Relaxed crystal structures

Co3F8 (Cmmm), relaxed in r2SCAN:
{"group": "Cmmm", "cell": {"a": 6.451, "b": 6.676, "c": 6.098}, "sites": [["Co", "2a", 0, 0, 0], ["Co", "4l", 0, 0.5, 0.2571], ["F", "4i", 0, 0.3039, 0], ["F", "4j", 0, 0.316, 0.5], ["F", "8o", 0.2116, 0, 0.2243]]}

Co3OF5 (Cm), relaxed in r2SCAN:
{"group": "Cm", "cell": {"a": 5.013, "b": 8.85, "c": 4.397, "beta": 92.86}, "sites": [["Co", "2a", 0.025, 0, 0.025], ["Co", "4b", 0.4876, 0.1608, 0.4917], ["O", "2a", 0.3144, 0, 0.2646], ["F", "2a", 0.6886, 0, 0.7557], ["F", "4b", 0.8225, 0.164, 0.2535], ["F", "4b", 0.1574, 0.1696, 0.7458]]}

Co3O2F4 (C2/m), relaxed in r2SCAN:
{"group": "C2/m", "cell": {"a": 4.925, "b": 8.622, "c": 4.492, "beta": 95.05}, "sites": [["Co", "2a", 0, 0, 0], ["Co", "4h", 0, 0.353, 0.5], ["O", "4i", 0.3083, 0, 0.2457], ["F", "8j", 0.8269, 0.1695, 0.2623]]}

Co3OF5 (P21/m), relaxed in r2SCAN:
{"group": "P2_1/m", "cell": {"a": 5.063, "b": 8.648, "c": 4.498, "beta": 90.4}, "sites": [["Co", "2e", 0.2739, 0.25, 0.0217], ["Co", "4f", 0.7456, 0.3991, 0.4904], ["O", "2e", 0.589, 0.25, 0.2557], ["F", "2e", 0.9428, 0.25, 0.7647], ["F", "4f", 0.0943, 0.4232, 0.2772], ["F", "4f", 0.4264, 0.4209, 0.7469]]}

Co3OF5 (P1), relaxed in PBE+U:
{"group": "P1", "cell": {"a": 4.553, "b": 5.15, "c": 5.196, "alpha": 60.48, "beta": 87.78, "gamma": 88.52}, "sites": [["Co", "1a", 0, 0, 0], ["Co", "1a", 0.0174, 0.6393, 0.6688], ["Co", "1a", 0.4861, 0.3245, 0.3576], ["O", "1a", 0.2263, 0.3437, 0.6663], ["F", "1a", 0.2343, 0.9944, 0.3414], ["F", "1a", 0.2347, 0.6566, 0.0037], ["F", "1a", 0.7472, 0.3355, 0.0109], ["F", "1a", 0.7503, 0.6692, 0.3403], ["F", "1a", 0.7645, 0.9748, 0.6719]]}
